Relaxed structures from a DFT study of Ti(OiPr)4 adsorbed on fluorinated wurtzite ZnO(10-10), with 11.9 F per nm²

They can include metastable forms and reference structures, such as a clean host or a free molecule. Learned potentials proposed many of the starting structures, and made any amorphous part.

A slab (C12F48H28O76TiZn96), relaxed in r2SCAN+rVV10 with the first 108 atoms held:
261
Lattice="13.9097 0 0 -5.8234 14.46 0 0 0 37" pbc="T T F"
F 13.657 0.016 5
F 5.731 2.426 5
F 11.716 4.836 5
F 3.79 7.246 5
F 9.775 9.656 5
F 1.849 12.066 5
F 2.727 1.533 5.566
F 8.711 3.943 5.566
F 0.785 6.353 5.566
F 6.77 8.763 5.566
F -1.156 11.173 5.566
F 4.829 13.583 5.566
Zn 1.245 0.408 6.164
Zn 7.229 2.818 6.164
Zn -0.696 5.228 6.164
Zn 5.288 7.638 6.164
Zn -2.637 10.048 6.164
Zn 3.347 12.458 6.164
Zn 4.421 1.987 6.353
Zn 10.405 4.397 6.353
Zn 2.48 6.807 6.353
Zn 8.464 9.217 6.353
Zn 0.539 11.627 6.353
Zn 6.523 14.037 6.353
O 8.132 1.248 6.753
O 0.207 3.658 6.753
O 6.191 6.068 6.753
O -1.734 8.478 6.753
O 4.25 10.888 6.753
O -3.675 13.298 6.753
F 5.126 0.111 6.923
F 11.11 2.521 6.923
F 3.185 4.931 6.923
F 9.169 7.341 6.923
F 1.244 9.751 6.923
F 7.228 12.161 6.923
Zn 7.046 0.009 7.645
O 13.606 0.582 7.563
Zn -0.88 2.418 7.645
O 5.681 2.992 7.563
Zn 5.105 4.829 7.645
O 11.665 5.402 7.563
Zn -2.821 7.239 7.645
O 3.74 7.812 7.563
Zn 3.163 9.649 7.645
O 9.724 10.222 7.563
Zn -4.762 12.059 7.645
O 1.798 12.632 7.563
Zn 9.713 1.339 7.679
Zn 1.788 3.749 7.679
Zn 7.772 6.159 7.679
Zn -0.153 8.569 7.679
Zn 5.831 10.979 7.679
Zn -2.094 13.389 7.679
F 2.922 2.118 7.988
F 8.906 4.528 7.988
F 0.981 6.938 7.988
F 6.965 9.348 7.988
F -0.961 11.758 7.988
F 5.024 14.168 7.988
Zn 13.888 0.024 9.412
Zn 5.962 2.434 9.412
Zn 11.947 4.844 9.412
Zn 4.021 7.254 9.412
Zn 10.005 9.664 9.412
Zn 2.08 12.074 9.412
O 6.696 0.603 9.505
O 12.681 3.013 9.505
O 4.755 5.423 9.505
O 10.739 7.833 9.505
O 2.814 10.243 9.505
O 8.798 12.653 9.505
O 9.691 1.833 9.573
O 1.766 4.242 9.573
O 7.75 6.652 9.573
O -0.175 9.062 9.573
O 5.809 11.473 9.573
O -2.116 13.883 9.573
Zn 3 1.22 9.766
Zn 8.985 3.63 9.766
Zn 1.059 6.04 9.766
Zn 7.043 8.45 9.766
Zn -0.882 10.86 9.766
Zn 5.102 13.27 9.766
Zn 8.406 0.615 10.447
Zn 11.454 1.827 10.44
Zn 0.481 3.025 10.447
Zn 3.529 4.237 10.44
Zn 6.465 5.435 10.447
Zn 9.513 6.647 10.44
Zn -1.46 7.845 10.447
Zn 1.588 9.057 10.44
Zn 4.524 10.255 10.447
Zn 7.572 11.467 10.44
Zn -3.401 12.665 10.447
Zn -0.353 13.877 10.44
O 12.227 0.025 10.519
O 1.209 1.193 10.48
O 4.302 2.435 10.519
O 7.193 3.603 10.48
O 10.286 4.845 10.519
O -0.732 6.013 10.48
O 2.361 7.255 10.519
O 5.252 8.423 10.48
O 8.345 9.665 10.519
O -2.673 10.833 10.48
O 0.42 12.075 10.519
O 3.311 13.243 10.48
O 5.234 0.002 12.305
Zn 1.459 0.592 12.342
O 11.25 2.401 12.328
O 0.248 3.6 12.339
O 3.344 4.829 12.313
Zn -0.504 5.428 12.349
O 6.235 5.994 12.339
O 9.322 7.218 12.316
Zn 5.483 7.811 12.343
O -1.721 8.402 12.327
O 1.353 9.674 12.289
Zn -2.452 10.235 12.339
O 4.266 10.84 12.337
O 7.365 12.075 12.298
Zn 3.526 12.67 12.349
O -3.667 13.216 12.31
O 8.151 1.166 12.377
Zn 4.55 1.845 12.384
Zn 7.412 3.013 12.353
Zn 10.515 4.233 12.374
Zn 2.591 6.638 12.377
Zn 8.591 9.037 12.367
Zn 0.66 11.509 12.388
Zn 6.644 13.897 12.374
Zn 6.083 10.808 12.986
Zn 9.934 1.227 13.126
Zn 2.045 3.607 13.056
Zn 8.012 6.031 13.093
Zn 0.074 8.451 13.05
Zn -1.881 13.258 13.082
O 2.756 1.81 13.212
O 8.733 4.218 13.228
O 0.801 6.649 13.211
O 6.8 9.023 13.185
O -1.139 11.453 13.184
O -0.223 0.601 13.332
O 5.745 3.036 13.346
O 11.728 5.403 13.339
O 3.798 7.834 13.308
O 9.78 10.229 13.331
O 4.844 13.87 13.253
Zn -0.97 2.422 13.397
Zn 4.997 4.856 13.437
Zn 10.985 7.233 13.411
Zn 3.026 9.638 13.362
Zn 9.033 12.054 13.396
O 1.879 12.689 13.387
Zn 6.865 0.022 13.462
F 1.939 4.53 14.829
F 6.133 11.537 14.827
F 9.916 2.119 14.945
F 7.859 6.961 14.86
F -0.237 9.149 14.872
F -2.451 13.897 14.852
Zn 5.042 13.201 15.031
Zn 2.829 1.338 15.115
Zn 8.744 3.746 15.124
Zn 0.813 6.193 15.105
Zn 6.794 8.686 15.115
Zn -1.126 10.951 15.063
O 6.268 0.526 15.208
Zn 6.103 2.389 15.224
Zn -1.847 4.811 15.197
O 4.723 5.546 15.248
Zn 4.16 7.402 15.211
Zn -3.761 9.65 15.186
O 2.582 10.12 15.162
Zn 2.14 12.001 15.207
O 8.821 12.607 15.246
Zn -5.587 14.456 15.166
O 12.685 2.979 15.254
O 10.695 7.797 15.252
F 4.1 2.673 15.805
F 0.252 12.117 15.798
F 6.386 14.41 15.828
F 10.135 4.933 15.902
O 7.148 3.709 16.038
F 2.25 7.268 15.964
O 5.174 8.771 15.991
F 8.259 9.712 15.963
O 1.245 1.282 16.076
O -0.745 6.051 16.07
O -2.65 10.854 16.084
O 3.771 12.451 16.191
Zn 11.528 1.837 16.381
Zn 3.424 4.526 16.407
Zn 9.45 6.828 16.469
Zn 1.569 9.178 16.507
Zn 4.348 10.429 16.526
Zn 7.696 11.643 16.549
Zn -3.411 12.555 16.52
Zn 0.336 2.851 16.636
Zn 6.26 5.299 16.582
Zn -1.62 7.665 16.592
Zn -0.143 14.084 16.767
F 10.128 0.851 17.255
F 1.774 4.006 17.282
F 7.777 6.335 17.287
F -0.066 8.654 17.334
F -1.934 13.587 17.309
F 6.034 11.294 17.383
F 1.512 13.225 17.688
Zn 3.526 13.564 17.685
H 5.212 2.373 17.779
F 12.753 2.358 17.808
F 4.744 4.94 17.786
F 10.796 7.289 17.806
F 2.883 9.9 17.77
F -4.849 12.192 17.822
H -0.94 10.937 18.216
O 6.056 0.68 18.522
C 5.464 1.981 18.769
H 7.375 2.97 18.777
H 3.509 1.127 19.075
H 5.75 13.771 19.071
C -1.426 10.98 19.192
H -2.179 11.768 19.172
C 6.479 2.912 19.399
H -1.923 10.023 19.361
H 1.237 10.121 19.436
H 6.049 3.91 19.476
O 3.092 13.804 19.529
H 10.544 1.538 19.6
C 4.186 1.829 19.565
H 3.687 2.797 19.651
Ti 1.144 13.941 19.681
H 5.21 12.305 19.927
O 0.225 12.495 20.028
C 5.394 13.375 20.031
C -0.401 11.239 20.276
H 6.756 2.57 20.396
C 0.67 10.171 20.366
H 0.213 9.197 20.546
C 4.149 14.114 20.475
C 10.176 1.153 20.553
H 4.405 1.461 20.571
H 6.206 13.517 20.747
H 9.242 1.656 20.803
O 6.947 0.346 21.232
H 1.364 10.388 21.181
H -0.909 11.341 21.245
H 10.914 1.388 21.323
H 3.81 13.729 21.442
H -1.141 13.834 22.22
C 6.479 0.528 22.556
H 5.952 1.492 22.566
H 0.201 12.916 22.92
C -0.312 13.88 22.928
H 8.361 1.385 23.183
C 7.668 0.604 23.497
H 2.374 14.109 23.512
H -0.715 14.052 23.927
H 7.332 0.826 24.511

A slab (C12F48H28O76TiZn96), relaxed in r2SCAN+rVV10 with the first 108 atoms held:
261
Lattice="13.9097 0 0 -5.8234 14.46 0 0 0 37" pbc="T T F"
F 13.657 0.016 5
F 5.731 2.426 5
F 11.716 4.836 5
F 3.79 7.246 5
F 9.775 9.656 5
F 1.849 12.066 5
F 2.727 1.533 5.566
F 8.711 3.943 5.566
F 0.785 6.353 5.566
F 6.77 8.763 5.566
F -1.156 11.173 5.566
F 4.829 13.583 5.566
Zn 1.245 0.408 6.164
Zn 7.229 2.818 6.164
Zn -0.696 5.228 6.164
Zn 5.288 7.638 6.164
Zn -2.637 10.048 6.164
Zn 3.347 12.458 6.164
Zn 4.421 1.987 6.353
Zn 10.405 4.397 6.353
Zn 2.48 6.807 6.353
Zn 8.464 9.217 6.353
Zn 0.539 11.627 6.353
Zn 6.523 14.037 6.353
O 8.132 1.248 6.753
O 0.207 3.658 6.753
O 6.191 6.068 6.753
O -1.734 8.478 6.753
O 4.25 10.888 6.753
O -3.675 13.298 6.753
F 5.126 0.111 6.923
F 11.11 2.521 6.923
F 3.185 4.931 6.923
F 9.169 7.341 6.923
F 1.244 9.751 6.923
F 7.228 12.161 6.923
Zn 7.046 0.009 7.645
O 13.606 0.582 7.563
Zn -0.88 2.418 7.645
O 5.681 2.992 7.563
Zn 5.105 4.829 7.645
O 11.665 5.402 7.563
Zn -2.821 7.239 7.645
O 3.74 7.812 7.563
Zn 3.163 9.649 7.645
O 9.724 10.222 7.563
Zn -4.762 12.059 7.645
O 1.798 12.632 7.563
Zn 9.713 1.339 7.679
Zn 1.788 3.749 7.679
Zn 7.772 6.159 7.679
Zn -0.153 8.569 7.679
Zn 5.831 10.979 7.679
Zn -2.094 13.389 7.679
F 2.922 2.118 7.988
F 8.906 4.528 7.988
F 0.981 6.938 7.988
F 6.965 9.348 7.988
F -0.961 11.758 7.988
F 5.024 14.168 7.988
Zn 13.888 0.024 9.412
Zn 5.962 2.434 9.412
Zn 11.947 4.844 9.412
Zn 4.021 7.254 9.412
Zn 10.005 9.664 9.412
Zn 2.08 12.074 9.412
O 6.696 0.603 9.505
O 12.681 3.013 9.505
O 4.755 5.423 9.505
O 10.739 7.833 9.505
O 2.814 10.243 9.505
O 8.798 12.653 9.505
O 9.691 1.833 9.573
O 1.766 4.242 9.573
O 7.75 6.652 9.573
O -0.175 9.062 9.573
O 5.809 11.473 9.573
O -2.116 13.883 9.573
Zn 3 1.22 9.766
Zn 8.985 3.63 9.766
Zn 1.059 6.04 9.766
Zn 7.043 8.45 9.766
Zn -0.882 10.86 9.766
Zn 5.102 13.27 9.766
Zn 8.406 0.615 10.447
Zn 11.454 1.827 10.44
Zn 0.481 3.025 10.447
Zn 3.529 4.237 10.44
Zn 6.465 5.435 10.447
Zn 9.513 6.647 10.44
Zn -1.46 7.845 10.447
Zn 1.588 9.057 10.44
Zn 4.524 10.255 10.447
Zn 7.572 11.467 10.44
Zn -3.401 12.665 10.447
Zn -0.353 13.877 10.44
O 12.227 0.025 10.519
O 1.209 1.193 10.48
O 4.302 2.435 10.519
O 7.193 3.603 10.48
O 10.286 4.845 10.519
O -0.732 6.013 10.48
O 2.361 7.255 10.519
O 5.252 8.423 10.48
O 8.345 9.665 10.519
O -2.673 10.833 10.48
O 0.42 12.075 10.519
O 3.311 13.243 10.48
O 5.278 0.03 12.304
Zn 1.421 0.607 12.345
O 8.144 1.204 12.327
O 11.224 2.419 12.305
O 0.173 3.575 12.279
O 3.267 4.821 12.273
O 9.305 7.238 12.322
O -1.671 8.425 12.342
O 1.394 9.634 12.323
Zn -2.429 10.246 12.348
O 4.292 10.818 12.344
O 7.377 12.059 12.315
Zn 3.54 12.641 12.344
O -3.646 13.242 12.339
Zn 4.541 1.847 12.377
Zn 7.404 3.035 12.35
Zn 10.518 4.248 12.37
Zn -0.478 5.432 12.364
O 6.185 5.969 12.386
Zn 2.59 6.662 12.394
Zn 5.463 7.819 12.355
Zn 8.578 9.065 12.376
Zn 0.659 11.454 12.375
Zn 6.639 13.882 12.377
Zn 9.935 1.201 13.046
Zn 1.984 3.607 13.002
Zn -1.851 13.278 13.045
Zn 7.985 6.051 13.099
Zn 0.119 8.386 13.104
Zn 6.085 10.829 13.064
O 2.747 1.818 13.191
O 8.723 4.244 13.215
O 6.794 9.021 13.227
O -1.134 11.478 13.209
O 4.846 13.866 13.205
O 13.659 0.61 13.35
O -2.188 5.434 13.313
O 0.833 6.596 13.285
O -4.123 10.259 13.321
O 1.854 12.666 13.323
Zn 6.934 0.031 13.4
Zn 12.895 2.438 13.391
O 5.732 3.045 13.359
Zn -2.914 7.256 13.384
O 3.811 7.816 13.367
Zn 3.069 9.628 13.414
Zn 9.037 12.084 13.415
Zn 4.878 4.826 13.451
F 1.217 4.081 14.725
F 5.991 11.749 14.842
F -1.941 14.168 14.831
F 9.739 1.99 14.863
F 7.966 6.873 14.94
F -0.003 9.353 14.852
Zn 2.762 1.386 15.08
Zn 8.802 3.756 15.079
O 3.984 5.244 15.11
Zn 6.819 8.511 15.121
Zn -1.102 11.02 15.105
Zn 4.888 13.42 15.101
Zn 0.122 0.064 15.217
O 6.677 0.63 15.24
Zn 6.091 2.479 15.201
O 12.519 2.989 15.22
Zn -1.791 4.873 15.165
Zn 1.001 6.005 15.213
O -3.115 7.867 15.229
Zn -3.761 9.681 15.17
O 2.803 10.274 15.239
Zn 2.23 12.112 15.18
Zn 4.142 7.111 15.27
O 8.768 12.67 15.263
F 12.101 0.112 15.929
F 10.18 4.921 15.905
F 2.182 7.412 15.945
F 8.208 9.744 15.858
F 0.293 12.204 15.883
F 4.216 2.42 15.959
O -0.691 6.124 16.002
O 5.218 8.432 16.028
O 1.216 1.325 16.087
O 7.277 3.623 16.125
O -2.67 10.921 16.059
O 3.319 13.36 16.063
Zn 1.553 9.28 16.438
Zn 7.529 11.624 16.446
Zn -0.405 14.089 16.43
Zn 11.409 2.002 16.506
Zn 0.3 2.979 16.455
Zn 9.669 6.863 16.46
Zn 8.251 0.502 16.579
Zn -1.492 7.722 16.598
Zn 4.363 10.047 16.572
Zn -3.579 12.49 16.623
Zn 3.595 4.329 16.746
F 1.623 4.343 17.087
F 9.73 1.586 17.335
F -0.107 8.888 17.316
F 5.866 11.098 17.258
F -2.081 13.591 17.255
Zn 6.984 4.905 17.439
F 8.189 6.393 17.534
F 5.094 5.461 17.683
F 6.744 0.118 17.789
F 12.801 2.513 17.769
F -2.935 7.343 17.829
F 2.875 9.764 17.8
F 8.842 12.079 17.812
H 2.65 1.957 17.939
O 3.807 3.516 18.587
H 4.047 7.599 18.614
H 1.957 6.263 18.726
H 4.813 1.095 18.868
C 3.03 2.317 18.9
H 1.592 7.957 19.1
H 1.256 3.468 19.34
H 8.75 3.988 19.332
O 6.75 4.403 19.318
H 7.466 1.851 19.418
C 2.127 7.071 19.442
C 3.936 1.262 19.496
H 3.397 0.317 19.574
C 3.606 7.374 19.593
Ti 4.883 4.592 19.726
C 1.858 2.678 19.789
H 1.223 1.802 19.934
C 7.905 3.878 20.025
O 4.264 6.206 20.089
H 3.434 9.432 20.165
C 7.702 2.409 20.326
H 1.71 6.769 20.406
H 4.274 1.558 20.488
C 3.884 8.517 20.55
H 4.958 8.672 20.659
H 8.613 1.988 20.755
H 2.213 3.014 20.765
H 6.885 2.276 21.037
H 8.289 5.773 20.975
O 4.798 3.801 21.314
C 8.16 4.726 21.251
H 3.458 8.299 21.532
H 9.064 4.388 21.761
H 7.322 4.643 21.946
H 2.54 4.624 22.562
H 3.79 5.874 22.634
C 4.547 3.854 22.714
H 3.221 2.15 22.753
H 4.934 1.74 22.947
C 3.492 4.9 23.02
C 4.164 2.469 23.202
H 5.493 4.147 23.187
H 3.346 4.976 24.099
H 4.042 2.477 24.286

A slab (C12F48H28O76TiZn96), relaxed in r2SCAN+rVV10 with the first 108 atoms held:
261
Lattice="13.9097 0 0 -5.8234 14.46 0 0 0 37" pbc="T T F"
F 13.657 0.016 5
F 5.731 2.426 5
F 11.716 4.836 5
F 3.79 7.246 5
F 9.775 9.656 5
F 1.849 12.066 5
F 2.727 1.533 5.566
F 8.711 3.943 5.566
F 0.785 6.353 5.566
F 6.77 8.763 5.566
F -1.156 11.173 5.566
F 4.829 13.583 5.566
Zn 1.245 0.408 6.164
Zn 7.229 2.818 6.164
Zn -0.696 5.228 6.164
Zn 5.288 7.638 6.164
Zn -2.637 10.048 6.164
Zn 3.347 12.458 6.164
Zn 4.421 1.987 6.353
Zn 10.405 4.397 6.353
Zn 2.48 6.807 6.353
Zn 8.464 9.217 6.353
Zn 0.539 11.627 6.353
Zn 6.523 14.037 6.353
O 8.132 1.248 6.753
O 0.207 3.658 6.753
O 6.191 6.068 6.753
O -1.734 8.478 6.753
O 4.25 10.888 6.753
O -3.675 13.298 6.753
F 5.126 0.111 6.923
F 11.11 2.521 6.923
F 3.185 4.931 6.923
F 9.169 7.341 6.923
F 1.244 9.751 6.923
F 7.228 12.161 6.923
Zn 7.046 0.009 7.645
O 13.606 0.582 7.563
Zn -0.88 2.418 7.645
O 5.681 2.992 7.563
Zn 5.105 4.829 7.645
O 11.665 5.402 7.563
Zn -2.821 7.239 7.645
O 3.74 7.812 7.563
Zn 3.163 9.649 7.645
O 9.724 10.222 7.563
Zn -4.762 12.059 7.645
O 1.798 12.632 7.563
Zn 9.713 1.339 7.679
Zn 1.788 3.749 7.679
Zn 7.772 6.159 7.679
Zn -0.153 8.569 7.679
Zn 5.831 10.979 7.679
Zn -2.094 13.389 7.679
F 2.922 2.118 7.988
F 8.906 4.528 7.988
F 0.981 6.938 7.988
F 6.965 9.348 7.988
F -0.961 11.758 7.988
F 5.024 14.168 7.988
Zn 13.888 0.024 9.412
Zn 5.962 2.434 9.412
Zn 11.947 4.844 9.412
Zn 4.021 7.254 9.412
Zn 10.005 9.664 9.412
Zn 2.08 12.074 9.412
O 6.696 0.603 9.505
O 12.681 3.013 9.505
O 4.755 5.423 9.505
O 10.739 7.833 9.505
O 2.814 10.243 9.505
O 8.798 12.653 9.505
O 9.691 1.833 9.573
O 1.766 4.242 9.573
O 7.75 6.652 9.573
O -0.175 9.062 9.573
O 5.809 11.473 9.573
O -2.116 13.883 9.573
Zn 3 1.22 9.766
Zn 8.985 3.63 9.766
Zn 1.059 6.04 9.766
Zn 7.043 8.45 9.766
Zn -0.882 10.86 9.766
Zn 5.102 13.27 9.766
Zn 8.406 0.615 10.447
Zn 11.454 1.827 10.44
Zn 0.481 3.025 10.447
Zn 3.529 4.237 10.44
Zn 6.465 5.435 10.447
Zn 9.513 6.647 10.44
Zn -1.46 7.845 10.447
Zn 1.588 9.057 10.44
Zn 4.524 10.255 10.447
Zn 7.572 11.467 10.44
Zn -3.401 12.665 10.447
Zn -0.353 13.877 10.44
O 12.227 0.025 10.519
O 1.209 1.193 10.48
O 4.302 2.435 10.519
O 7.193 3.603 10.48
O 10.286 4.845 10.519
O -0.732 6.013 10.48
O 2.361 7.255 10.519
O 5.252 8.423 10.48
O 8.345 9.665 10.519
O -2.673 10.833 10.48
O 0.42 12.075 10.519
O 3.311 13.243 10.48
O 5.236 0.033 12.289
Zn 1.425 0.592 12.337
O 8.149 1.198 12.337
O 11.248 2.434 12.299
Zn 7.41 3.028 12.347
O 0.216 3.575 12.313
O 3.289 4.821 12.305
Zn -0.483 5.411 12.341
O 9.309 7.219 12.331
O -1.695 8.416 12.34
O 1.403 9.649 12.313
Zn -2.444 10.244 12.349
O 4.294 10.813 12.34
O 7.377 12.036 12.316
Zn 3.54 12.63 12.344
O -3.666 13.219 12.326
Zn 4.537 1.867 12.389
Zn 10.528 4.257 12.374
O 6.213 5.989 12.376
Zn 2.609 6.665 12.383
Zn 5.471 7.834 12.353
Zn 8.576 9.05 12.373
Zn 0.651 11.459 12.376
Zn 6.647 13.855 12.368
Zn 9.965 1.168 12.987
Zn -1.867 13.267 13.042
Zn 2.002 3.617 13.089
Zn 7.993 6.046 13.132
Zn 0.102 8.429 13.056
Zn 6.07 10.846 13.098
O 2.736 1.809 13.182
O 8.728 4.228 13.249
O 0.813 6.63 13.208
O 6.795 9.034 13.23
O -1.139 11.466 13.208
O 4.857 13.843 13.186
O 13.659 0.587 13.334
O -2.162 5.417 13.336
O 3.802 7.859 13.342
O 9.788 10.219 13.339
O 1.856 12.655 13.311
Zn 6.907 -0.001 13.366
Zn 12.914 2.414 13.398
O 5.761 3.048 13.377
Zn -2.912 7.238 13.402
Zn 3.054 9.679 13.439
Zn 9.042 12.047 13.407
Zn 4.926 4.841 13.452
F 10.019 1.901 14.828
F -0.001 9.351 14.829
F 1.447 4.261 14.865
F 5.903 11.776 14.864
F -2.173 13.962 14.862
Zn 8.929 3.566 15.029
F 7.971 6.91 14.967
Zn 2.742 1.291 15.059
Zn 0.882 6.161 15.108
Zn 6.814 8.553 15.125
Zn -1.125 11.015 15.104
Zn 4.843 13.505 15.116
Zn 0.109 -0.001 15.187
O 6.464 0.488 15.165
Zn 6.019 2.368 15.2
Zn -1.703 4.814 15.172
O 4.338 5.348 15.198
Zn 4.163 7.21 15.215
Zn -3.784 9.627 15.198
Zn 2.215 12.227 15.217
O 8.744 12.607 15.247
O 12.707 2.964 15.251
O 10.742 7.795 15.258
O 2.781 10.37 15.251
F 4.119 2.479 15.75
F 10.265 4.779 15.827
F 2.158 7.49 15.798
F 8.198 9.744 15.906
F 12.131 0.073 15.962
O 5.211 8.528 16.029
F 0.302 12.1 15.966
O 3.224 13.601 15.994
O 1.235 1.179 16.103
O -0.696 6.104 16.077
O -2.685 10.874 16.066
O 7.643 2.835 16.183
Zn 9.596 6.659 16.408
Zn 1.493 9.341 16.411
Zn 8.219 0.8 16.532
Zn 0.465 2.881 16.527
Zn 7.507 11.639 16.471
Zn -0.38 14.009 16.51
Zn 11.565 2.002 16.552
Zn -1.597 7.678 16.637
Zn 4.326 10.117 16.578
Zn -3.571 12.485 16.581
Zn 3.724 4.426 16.732
F 1.969 3.866 17.321
F 8.217 5.687 17.335
F -0.16 8.834 17.282
F 5.838 11.151 17.292
F -2.03 13.492 17.32
F 9.895 1.678 17.382
F 5.37 3.542 17.648
Zn 7.356 3.964 17.659
H 3.447 7.219 17.684
F 6.75 0.279 17.773
F -0.974 2.527 17.824
F 10.826 7.207 17.818
F 2.822 9.741 17.788
F 8.852 12.111 17.803
H 3.909 1.428 18.318
O 4.118 5.475 18.482
C 3.585 6.808 18.688
H 1.555 6.091 18.795
H 5.537 7.696 18.846
H 1.811 0.433 19.132
H 1.666 2.197 19.126
C 3.677 1.462 19.391
C 2.235 6.727 19.366
H 1.8 7.725 19.446
C 4.599 7.673 19.406
O 6.929 4.168 19.512
H 4.217 8.692 19.477
C 2.178 1.354 19.589
Ti 4.976 4.257 19.659
H -1.688 13.863 19.782
H 5.523 0.487 19.938
O 4.116 2.737 19.865
H 8.936 4.236 19.907
H 8.067 6.546 19.888
C 4.454 0.388 20.125
C 8.008 4.468 20.444
H 2.339 6.307 20.369
H 4.789 7.298 20.412
H 1.937 1.336 20.654
C 7.998 5.941 20.792
H 4.264 0.464 21.198
H 7.892 2.506 21.329
O 4.814 5.008 21.262
H 7.083 6.199 21.328
H 8.854 6.178 21.426
C 7.889 3.551 21.641
H 2.327 4.427 22.126
H 6.963 3.753 22.182
H 8.727 3.713 22.321
H 3.404 3.05 22.384
H 3.238 6.819 22.489
C 4.354 4.976 22.608
C 3.157 4.053 22.73
H 4.936 7.03 22.946
C 4.06 6.393 23.066
H 5.182 4.575 23.209
H 2.832 3.998 23.77
H 3.776 6.391 24.12
